Relaxed point defects in AgInTe2 (I-42d)

Each is one defect in a periodic cell, named by the atoms that it adds and removes. Nearby atoms may have rearranged, and its site needn't be the most stable one. Unless it was free, the lattice is the bulk crystal's, which may come from another functional.

Sb in place of one Te atom (Ag32In32SbTe63, charge -1), relaxed in r2SCAN+rVV10:
128
Lattice="0 -12.9529 -12.7578 -12.9529 0 -12.7578 12.9529 0 -12.7578" pbc="T T T"
Ag 0.009 -9.718 -35.065
Te -1.629 -11.305 -33.463
Ag -3.24 -9.71 -31.882
Te -4.829 -11.334 -30.292
Te 1.651 -11.339 -30.313
Te -1.643 -8.087 -30.295
Ag 3.239 -12.951 -28.71
Ag -9.701 -12.935 -28.682
In -6.49 -9.73 -28.687
In 0.008 -9.721 -28.717
Ag -3.235 -6.473 -28.701
Te -1.616 -11.363 -27.109
Te 4.868 -11.362 -27.112
Te -8.103 -11.329 -27.088
Te -4.857 -8.064 -27.109
Te 1.617 -8.063 -27.109
Te -1.614 -4.88 -27.107
Ag -6.509 -12.95 -25.509
Ag 6.489 -12.949 -25.512
In -3.247 -9.722 -25.512
In 3.244 -9.713 -25.52
Ag -6.477 -6.485 -25.513
Ag 0.01 -6.466 -25.511
In -3.241 -3.244 -25.501
In -9.819 -9.809 -25.419
Sb -11.537 -11.324 -23.919
Te -4.904 -11.328 -23.917
Te 1.591 -11.328 -23.916
Te 8.081 -11.326 -23.915
Te -8.077 -8.106 -23.948
Te -1.591 -8.093 -23.922
Te 4.89 -8.092 -23.919
Te -4.895 -4.863 -23.914
Te 1.592 -4.832 -23.92
Te -1.59 -1.624 -23.936
In -9.815 -12.847 -22.429
In -3.247 -12.947 -22.335
Ag -6.508 -9.712 -22.328
Ag -0.002 -9.709 -22.323
Ag 6.482 -9.712 -22.325
In -9.696 -6.517 -22.343
In -3.242 -6.473 -22.322
In 3.235 -6.461 -22.334
Ag -6.478 -3.243 -22.32
Ag 0.01 -3.205 -22.317
In -3.214 0 -22.326
Te -8.098 -11.333 -20.743
Te -1.622 -11.306 -20.727
Te 4.859 -11.304 -20.724
Te -11.33 -8.128 -20.722
Te -4.859 -8.131 -20.739
Te 1.625 -8.118 -20.727
Te 8.11 -8.121 -20.731
Te -8.104 -4.838 -20.733
Te -1.616 -4.821 -20.739
Te 4.859 -4.825 -20.728
Te -4.851 -1.649 -20.732
Te 1.658 -1.642 -20.731
In -6.484 -12.938 -19.156
Ag -9.696 -9.729 -19.158
In 0.021 -0.03 -19.167
In 0.01 -12.948 -19.131
Ag -3.236 -9.707 -19.139
Ag 3.241 -9.712 -19.129
In -12.932 -6.481 -19.141
In -6.475 -6.483 -19.144
In -0.005 -6.469 -19.136
In 6.478 -6.48 -19.143
Ag -9.703 -3.24 -19.136
Ag -3.23 -3.238 -19.135
Ag 3.249 -3.235 -19.135
In -6.47 -0.008 -19.129
Te -4.823 -11.335 -17.545
Te 1.651 -11.332 -17.527
Te -8.128 -8.093 -17.544
Te -1.645 -8.093 -17.54
Te 4.839 -8.09 -17.537
Te -11.298 -4.858 -17.541
Te -4.829 -4.859 -17.542
Te 1.653 -4.857 -17.545
Te 8.129 -4.858 -17.541
Te -8.13 -1.611 -17.531
Te -1.644 -1.612 -17.535
Te 4.839 -1.615 -17.539
Ag -3.24 -12.951 -15.952
In -6.469 -9.707 -15.96
Ag 3.247 -6.469 -15.953
In -0.004 -3.247 -15.954
In 0.017 -9.689 -15.923
Ag -9.708 -6.472 -15.947
Ag -3.235 -6.475 -15.947
In -12.933 -3.236 -15.947
In -6.475 -3.233 -15.946
In 6.477 -3.235 -15.947
Ag -3.244 -0.005 -15.943
Te -1.615 -11.365 -14.368
Te 1.655 -8.071 -14.358
Te 4.869 -4.891 -14.35
Te -11.336 -1.588 -14.356
Te 1.62 -1.595 -14.352
Te -4.855 -8.068 -14.345
Te -8.096 -4.878 -14.346
Te -1.609 -4.895 -14.34
Te -4.871 -1.581 -14.339
Te 8.1 -1.592 -14.349
In -3.208 -9.715 -12.761
Ag -6.471 -6.469 -12.762
Ag 0.02 -6.505 -12.768
In 3.238 -3.253 -12.757
In -3.243 -3.241 -12.769
Ag -12.927 0 -12.766
Ag 0.003 -0.002 -12.759
In -9.694 -3.199 -12.746
Te 1.595 -4.87 -11.157
Te -4.899 -4.837 -11.161
Te -1.589 -1.625 -11.161
Te 4.892 -1.624 -11.164
Te -1.577 -8.099 -11.146
Te -8.079 -1.61 -11.13
In -3.238 -6.471 -9.594
Ag -6.481 -3.227 -9.566
Ag 0.005 -3.246 -9.57
In 3.243 -0.002 -9.569
Te -1.619 -4.837 -7.97
Te -4.848 -1.65 -7.967
Te 1.624 -1.652 -7.97
Ag -3.226 -3.238 -6.379
Te -1.642 -1.615 -4.778

Sb in place of one Te atom (Ag32In32SbTe63, charge +1), relaxed in r2SCAN+rVV10:
128
Lattice="0 -12.9529 -12.7578 -12.9529 0 -12.7578 12.9529 0 -12.7578" pbc="T T T"
Te -1.644 -11.313 -33.434
Te -4.823 -11.329 -30.29
Te 1.659 -11.332 -30.299
Te -1.636 -8.08 -30.296
Ag -9.697 -12.936 -28.692
Ag -3.244 -12.946 -28.694
Ag 3.245 -12.94 -28.701
In 0.011 -9.714 -28.71
Ag -3.227 -6.471 -28.705
Te -1.609 -11.359 -27.106
Te 4.87 -11.355 -27.105
Te -8.079 -11.346 -27.108
Te 1.619 -8.053 -27.107
Te -4.851 -8.047 -27.105
Te -1.596 -4.883 -27.11
Ag -6.495 -12.941 -25.502
Ag 0.011 -12.944 -25.517
Ag 6.486 -12.94 -25.515
In -9.811 -9.817 -25.493
In -3.236 -9.709 -25.521
In 3.243 -9.704 -25.522
Ag -6.475 -6.485 -25.5
Ag 0.017 -6.463 -25.509
Te -8.081 -8.138 -23.953
Sb -11.553 -11.288 -23.9
Te -4.894 -11.313 -23.912
Te 1.59 -11.317 -23.918
Te 8.074 -11.318 -23.919
Te -1.58 -8.09 -23.921
Te 4.897 -8.089 -23.919
Te -4.892 -4.841 -23.912
Te 1.592 -4.831 -23.914
Te -1.569 -1.621 -23.9
In -9.824 -12.88 -22.418
In -3.235 -12.944 -22.343
In 3.245 -12.942 -22.34
In 9.717 -12.944 -22.327
Ag -6.495 -9.703 -22.317
Ag 0.006 -9.701 -22.325
Ag 6.484 -9.705 -22.328
Ag 12.884 -9.709 -22.298
In -3.232 -6.473 -22.334
In 3.242 -6.464 -22.338
Ag 0.023 -3.216 -22.299
Te -11.31 -8.159 -20.764
Te -8.123 -11.313 -20.746
Te -1.625 -11.289 -20.734
Te 4.859 -11.291 -20.733
Te -4.853 -8.126 -20.731
Te 1.63 -8.115 -20.729
Te 8.122 -8.126 -20.742
Te -8.116 -4.827 -20.732
Te -1.627 -4.809 -20.731
Te 4.867 -4.823 -20.729
Te -4.853 -1.652 -20.73
Te 1.665 -1.661 -20.704
In -6.489 -12.948 -19.164
In 0.009 -12.932 -19.157
In 0.008 -6.458 -19.151
In 6.494 -6.481 -19.162
In 6.482 -12.941 -19.142
Ag -9.696 -9.709 -19.137
Ag -3.23 -9.701 -19.135
Ag 3.245 -9.705 -19.139
Ag 9.709 -9.698 -19.117
In -6.474 -6.466 -19.15
Ag -3.231 -3.225 -19.13
Ag 3.272 -3.25 -19.118
In 0.023 -0.029 -19.14
Te -1.652 -8.066 -17.552
Te 4.838 -8.078 -17.552
Te -11.3 -4.862 -17.551
Te -4.829 -11.326 -17.549
Te 1.662 -11.334 -17.54
Te -8.135 -8.071 -17.539
Te 1.658 -4.857 -17.534
Te 8.145 -4.862 -17.546
Te -4.828 -4.849 -17.54
Te -8.13 -1.603 -17.541
Te -1.655 -1.606 -17.523
Te 4.838 -1.605 -17.526
In -6.48 -9.706 -15.961
In 0.029 -9.667 -15.977
In 6.476 -9.704 -15.953
Ag 3.266 -6.46 -15.958
In -6.477 -3.223 -15.951
In 0.004 -3.237 -15.953
In 6.489 -3.243 -15.964
Ag -9.712 -6.456 -15.941
Ag -3.235 -6.46 -15.948
Te -1.617 -11.331 -14.387
Te -4.87 -8.046 -14.359
Te 1.649 -8.048 -14.366
Te 1.62 -1.581 -14.352
Te -8.099 -4.867 -14.345
Te -1.611 -4.883 -14.345
Te 4.881 -4.886 -14.341
Te -11.336 -1.555 -14.328
Te -4.873 -1.569 -14.339
Te 8.099 -1.579 -14.347
Ag -0.049 -12.932 -12.79
In -3.244 -9.696 -12.773
Ag -6.478 -6.458 -12.762
Ag 0.035 -6.469 -12.78
In -3.237 -3.224 -12.773
In 3.245 -3.23 -12.768
In 9.719 -3.239 -12.777
In -9.693 -3.204 -12.734
Te -1.585 -8.074 -11.177
Te -4.903 -4.825 -11.167
Te 1.592 -4.84 -11.159
Te -1.581 -1.616 -11.164
Te 4.898 -1.615 -11.163
Te -8.066 -1.595 -11.118
In -3.251 -6.462 -9.605
In 3.257 -6.488 -9.613
Ag -6.479 -3.218 -9.566
Ag 0.006 -3.225 -9.567
Ag 6.469 -3.235 -9.561
Te -1.615 -4.832 -7.987
Te -4.839 -1.644 -7.969
Te 1.632 -1.638 -7.974
In 0.007 -6.492 -6.413
Ag -3.225 -3.243 -6.394
Ag 3.243 -3.227 -6.377
Te -1.645 -1.604 -4.796
In 0.005 -3.224 -3.209
Ag -3.248 -0.005 -3.214

Sb in place of one Te atom (Ag32In32SbTe63, atomic moments summing to 0.6 μB), relaxed in r2SCAN+rVV10:
128
Lattice="0 -12.9529 -12.7578 -12.9529 0 -12.7578 12.9529 0 -12.7578" pbc="T T T"
Te -1.641 -11.327 -33.44
Te -4.828 -11.329 -30.289
Te 1.654 -11.335 -30.301
Te -1.633 -8.092 -30.293
Ag -9.697 -12.935 -28.698
Ag -3.245 -12.949 -28.699
Ag 3.242 -12.948 -28.707
In 0.01 -9.722 -28.703
Ag -3.225 -6.473 -28.708
Te -1.615 -11.362 -27.103
Te 4.865 -11.358 -27.106
Te -8.09 -11.342 -27.103
Te -4.846 -8.058 -27.108
Te 1.621 -8.062 -27.106
Te -1.602 -4.88 -27.107
Ag -6.496 -12.945 -25.512
Ag 0.009 -12.949 -25.518
Ag 6.486 -12.945 -25.517
Ag 12.903 -12.947 -25.539
In -9.802 -9.804 -25.47
In -3.238 -9.714 -25.513
In 3.245 -9.708 -25.515
Ag -6.473 -6.486 -25.514
Ag 0.014 -6.468 -25.513
Te -8.078 -8.124 -23.954
Sb -11.533 -11.306 -23.899
Te -4.894 -11.323 -23.913
Te 1.592 -11.323 -23.916
Te 8.076 -11.325 -23.917
Te -1.584 -8.09 -23.921
Te 4.892 -8.087 -23.918
Te -4.893 -4.855 -23.911
Te 1.594 -4.839 -23.914
Te -1.589 -1.631 -23.9
In -9.803 -12.888 -22.402
In -9.692 -6.492 -22.36
In -3.238 -12.947 -22.336
In 3.245 -12.946 -22.331
Ag -6.5 -9.708 -22.326
Ag 0.004 -9.703 -22.328
Ag 6.483 -9.706 -22.331
Ag 12.888 -9.712 -22.295
In -3.234 -6.477 -22.325
In 3.24 -6.464 -22.329
Ag 0.02 -3.22 -22.306
Te -11.311 -8.158 -20.757
Te -8.109 -11.325 -20.742
Te -1.62 -11.297 -20.733
Te 4.862 -11.297 -20.731
Te -4.858 -8.128 -20.733
Te 1.626 -8.115 -20.728
Te 8.112 -8.124 -20.734
Te -8.108 -4.835 -20.729
Te -1.622 -4.819 -20.731
Te 4.867 -4.826 -20.727
Te -4.86 -1.653 -20.724
Te 1.656 -1.658 -20.71
In -12.941 -6.494 -19.155
In 0.012 -12.938 -19.148
In 6.481 -12.945 -19.134
Ag -9.691 -9.721 -19.14
Ag -3.232 -9.705 -19.141
Ag 3.245 -9.707 -19.141
Ag 9.71 -9.704 -19.123
In -6.47 -6.473 -19.14
In 0.005 -6.464 -19.141
In 6.488 -6.479 -19.146
Ag -3.231 -3.234 -19.134
Ag 3.262 -3.247 -19.127
In 0.022 -0.035 -19.133
Te -4.823 -11.33 -17.542
Te 1.657 -11.33 -17.539
Te -8.127 -8.083 -17.535
Te -1.65 -8.079 -17.546
Te 4.839 -8.087 -17.546
Te -11.302 -4.859 -17.543
Te -4.828 -4.851 -17.536
Te 1.653 -4.855 -17.537
Te 8.137 -4.859 -17.542
Te -8.128 -1.609 -17.538
Te -1.653 -1.615 -17.523
Te 4.839 -1.615 -17.53
In -6.473 -9.71 -15.95
In 0.031 -9.669 -15.96
Ag 3.259 -6.463 -15.961
In 6.486 -3.242 -15.951
In 6.473 -9.71 -15.94
Ag -9.71 -6.465 -15.944
Ag -3.233 -6.464 -15.949
In -6.475 -3.226 -15.944
In 0.001 -3.241 -15.947
Te -1.615 -11.328 -14.377
Te -4.86 -8.054 -14.352
Te 1.655 -8.053 -14.361
Te 1.621 -1.588 -14.351
Te -8.099 -4.871 -14.345
Te -1.613 -4.884 -14.341
Te 4.873 -4.886 -14.345
Te -11.319 -1.56 -14.319
Te -4.867 -1.576 -14.339
Te 8.102 -1.586 -14.346
In -3.236 -9.699 -12.759
Ag -6.474 -6.463 -12.763
Ag 0.027 -6.481 -12.779
In -3.237 -3.228 -12.765
In 3.243 -3.238 -12.762
In 9.712 -3.247 -12.763
In -9.684 -3.214 -12.725
Te -1.59 -8.073 -11.166
Te 1.595 -4.854 -11.159
Te -4.896 -4.835 -11.163
Te -1.584 -1.617 -11.161
Te 4.892 -1.617 -11.163
Te -8.059 -1.602 -11.12
In -3.249 -6.461 -9.584
Ag -6.473 -3.225 -9.563
Ag 0.007 -3.233 -9.573
Ag 6.468 -3.239 -9.565
In 9.711 0 -9.563
Te -1.61 -4.835 -7.977
Te -4.838 -1.647 -7.963
Te 1.629 -1.644 -7.973
Ag -3.221 -3.243 -6.384
Ag 3.246 -3.233 -6.38
In -6.48 0.001 -6.391
Te -1.634 -1.61 -4.786
In 0.013 -3.221 -3.186
Ag -3.237 -0.004 -3.202
